Relaxed structures from a DFT study of GaN (P63mc); wurtzite structure, in compression along [0001]

They can include metastable forms, forms that only their symmetry keeps from distorting, and reference structures, such as a clean host or a free molecule. Many lattices were held, and may come from another functional.

The crystal (GaN), relaxed in r2SCAN with its compressive strain held at 0.8% and its other strains free:
{"group": "P6_3mc", "cell": {"a": 3.193, "c": 5.15}, "sites": [["Ga", "2b", "1/3", "2/3", 0.9993], ["N", "2b", "1/3", "2/3", 0.3777]]}

The crystal (GaN), relaxed in r2SCAN with its compressive strain held at 2% and its other strains free:
{"group": "P6_3mc", "cell": {"a": 3.201, "c": 5.088}, "sites": [["Ga", "2b", "1/3", "2/3", 0.998], ["N", "2b", "1/3", "2/3", 0.379]]}

The crystal (GaN), relaxed in r2SCAN with its compressive strain held at 4% and its other strains free:
{"group": "P6_3mc", "cell": {"a": 3.216, "c": 4.984}, "sites": [["Ga", "2b", "1/3", "2/3", 0.9954], ["N", "2b", "1/3", "2/3", 0.3816]]}

The crystal (GaN), relaxed in r2SCAN with its compressive strain held at 6% and its other strains free:
{"group": "P6_3mc", "cell": {"a": 3.232, "c": 4.88}, "sites": [["Ga", "2b", "1/3", "2/3", 0.9925], ["N", "2b", "1/3", "2/3", 0.3845]]}

The crystal (GaN), relaxed in r2SCAN with its compressive strain held at 8% and its other strains free:
{"group": "P6_3mc", "cell": {"a": 3.251, "c": 4.776}, "sites": [["Ga", "2b", "1/3", "2/3", 0.9887], ["N", "2b", "1/3", "2/3", 0.3883]]}

The crystal (GaN), relaxed in r2SCAN with its compressive strain held at 10% and its other strains free:
{"group": "P6_3mc", "cell": {"a": 3.271, "c": 4.673}, "sites": [["Ga", "2b", "1/3", "2/3", 0.9844], ["N", "2b", "1/3", "2/3", 0.3926]]}

The crystal (GaN), relaxed in r2SCAN with its compressive strain held at 14% and its other strains free:
{"group": "P6_3mc", "cell": {"a": 3.324, "c": 4.465}, "sites": [["Ga", "2b", "1/3", "2/3", 0.9728], ["N", "2b", "1/3", "2/3", 0.4042]]}

The crystal (GaN), relaxed in r2SCAN with its compressive strain held at 16% and its other strains free:
{"group": "P6_3mc", "cell": {"a": 3.36, "c": 4.361}, "sites": [["Ga", "2b", "1/3", "2/3", 0.9626], ["N", "2b", "1/3", "2/3", 0.4144]]}

The crystal (GaN), relaxed in r2SCAN with its compressive strain held at 12.84% and its other strains free:
{"group": "P6_3mc", "cell": {"a": 3.308, "c": 4.525}, "sites": [["Ga", "2b", "1/3", "2/3", 0.9764], ["N", "2b", "1/3", "2/3", 0.4006]]}

The crystal (GaN), relaxed in r2SCAN with its compressive strain held at 12% and its other strains free:
{"group": "P6_3mc", "cell": {"a": 3.296, "c": 4.569}, "sites": [["Ga", "2b", "1/3", "2/3", 0.9791], ["N", "2b", "1/3", "2/3", 0.3979]]}

The crystal (GaN), relaxed in PBEsol with its compressive strain held at 0.8% and its other strains free:
{"group": "P6_3mc", "cell": {"a": 3.191, "c": 5.148}, "sites": [["Ga", "2b", "1/3", "2/3", 0.9994], ["N", "2b", "1/3", "2/3", 0.3776]]}

The crystal (GaN), relaxed in PBEsol with its compressive strain held at 2% and its other strains free:
{"group": "P6_3mc", "cell": {"a": 3.199, "c": 5.086}, "sites": [["Ga", "2b", "1/3", "2/3", 0.998], ["N", "2b", "1/3", "2/3", 0.379]]}

The crystal (GaN), relaxed in PBEsol with its compressive strain held at 4% and its other strains free:
{"group": "P6_3mc", "cell": {"a": 3.214, "c": 4.982}, "sites": [["Ga", "2b", "1/3", "2/3", 0.9954], ["N", "2b", "1/3", "2/3", 0.3816]]}

The crystal (GaN), relaxed in PBEsol with its compressive strain held at 6% and its other strains free:
{"group": "P6_3mc", "cell": {"a": 3.231, "c": 4.878}, "sites": [["Ga", "2b", "1/3", "2/3", 0.9922], ["N", "2b", "1/3", "2/3", 0.3848]]}

The crystal (GaN), relaxed in PBEsol with its compressive strain held at 8% and its other strains free:
{"group": "P6_3mc", "cell": {"a": 3.25, "c": 4.775}, "sites": [["Ga", "2b", "1/3", "2/3", 0.9885], ["N", "2b", "1/3", "2/3", 0.3885]]}

The crystal (GaN), relaxed in PBEsol with its compressive strain held at 10% and its other strains free:
{"group": "P6_3mc", "cell": {"a": 3.271, "c": 4.671}, "sites": [["Ga", "2b", "1/3", "2/3", 0.9841], ["N", "2b", "1/3", "2/3", 0.3929]]}

The crystal (GaN), relaxed in PBEsol with its compressive strain held at 14% and its other strains free:
{"group": "P6_3mc", "cell": {"a": 3.325, "c": 4.463}, "sites": [["Ga", "2b", "1/3", "2/3", 0.972], ["N", "2b", "1/3", "2/3", 0.405]]}

The crystal (GaN), relaxed in PBEsol with its compressive strain held at 12% and its other strains free:
{"group": "P6_3mc", "cell": {"a": 3.297, "c": 4.567}, "sites": [["Ga", "2b", "1/3", "2/3", 0.9786], ["N", "2b", "1/3", "2/3", 0.3984]]}

The crystal (GaN), relaxed in PBEsol with its compressive strain held at 16% and its other strains free:
{"group": "P6_3mc", "cell": {"a": 3.361, "c": 4.359}, "sites": [["Ga", "2b", "1/3", "2/3", 0.9619], ["N", "2b", "1/3", "2/3", 0.4151]]}

The crystal (GaN), relaxed in PBEsol with its compressive strain held at 12.8% and its other strains free:
{"group": "P6_3mc", "cell": {"a": 3.308, "c": 4.526}, "sites": [["Ga", "2b", "1/3", "2/3", 0.976], ["N", "2b", "1/3", "2/3", 0.401]]}

The crystal (GaN), relaxed in RPBE with its compressive strain held at 0.8% and its other strains free:
{"group": "P6_3mc", "cell": {"a": 3.25, "c": 5.243}, "sites": [["Ga", "2b", "1/3", "2/3", 0.9994], ["N", "2b", "1/3", "2/3", 0.3776]]}

The crystal (GaN), relaxed in RPBE with its compressive strain held at 2% and its other strains free:
{"group": "P6_3mc", "cell": {"a": 3.257, "c": 5.18}, "sites": [["Ga", "2b", "1/3", "2/3", 0.9981], ["N", "2b", "1/3", "2/3", 0.3789]]}

The crystal (GaN), relaxed in RPBE with its compressive strain held at 4% and its other strains free:
{"group": "P6_3mc", "cell": {"a": 3.272, "c": 5.074}, "sites": [["Ga", "2b", "1/3", "2/3", 0.9957], ["N", "2b", "1/3", "2/3", 0.3813]]}

The crystal (GaN), relaxed in RPBE with its compressive strain held at 6% and its other strains free:
{"group": "P6_3mc", "cell": {"a": 3.288, "c": 4.968}, "sites": [["Ga", "2b", "1/3", "2/3", 0.9929], ["N", "2b", "1/3", "2/3", 0.3841]]}

The crystal (GaN), relaxed in RPBE with its compressive strain held at 8% and its other strains free:
{"group": "P6_3mc", "cell": {"a": 3.306, "c": 4.863}, "sites": [["Ga", "2b", "1/3", "2/3", 0.9893], ["N", "2b", "1/3", "2/3", 0.3877]]}

The crystal (GaN), relaxed in RPBE with its compressive strain held at 10% and its other strains free:
{"group": "P6_3mc", "cell": {"a": 3.327, "c": 4.757}, "sites": [["Ga", "2b", "1/3", "2/3", 0.9853], ["N", "2b", "1/3", "2/3", 0.3917]]}

The crystal (GaN), relaxed in RPBE with its compressive strain held at 12% and its other strains free:
{"group": "P6_3mc", "cell": {"a": 3.351, "c": 4.651}, "sites": [["Ga", "2b", "1/3", "2/3", 0.9803], ["N", "2b", "1/3", "2/3", 0.3967]]}

The crystal (GaN), relaxed in RPBE with its compressive strain held at 16% and its other strains free:
{"group": "P6_3mc", "cell": {"a": 3.415, "c": 4.44}, "sites": [["Ga", "2b", "1/3", "2/3", 0.9652], ["N", "2b", "1/3", "2/3", 0.4118]]}

The crystal (GaN), relaxed in RPBE with its compressive strain held at 15% and its other strains free:
{"group": "P6_3mc", "cell": {"a": 3.397, "c": 4.493}, "sites": [["Ga", "2b", "1/3", "2/3", 0.9705], ["N", "2b", "1/3", "2/3", 0.4065]]}

The crystal (GaN), relaxed in RPBE with its compressive strain held at 14% and its other strains free:
{"group": "P6_3mc", "cell": {"a": 3.38, "c": 4.546}, "sites": [["Ga", "2b", "1/3", "2/3", 0.9738], ["N", "2b", "1/3", "2/3", 0.4032]]}

The crystal (GaN), relaxed in RPBE with its compressive strain held at 13.26% and its other strains free:
{"group": "P6_3mc", "cell": {"a": 3.37, "c": 4.585}, "sites": [["Ga", "2b", "1/3", "2/3", 0.9763], ["N", "2b", "1/3", "2/3", 0.4007]]}
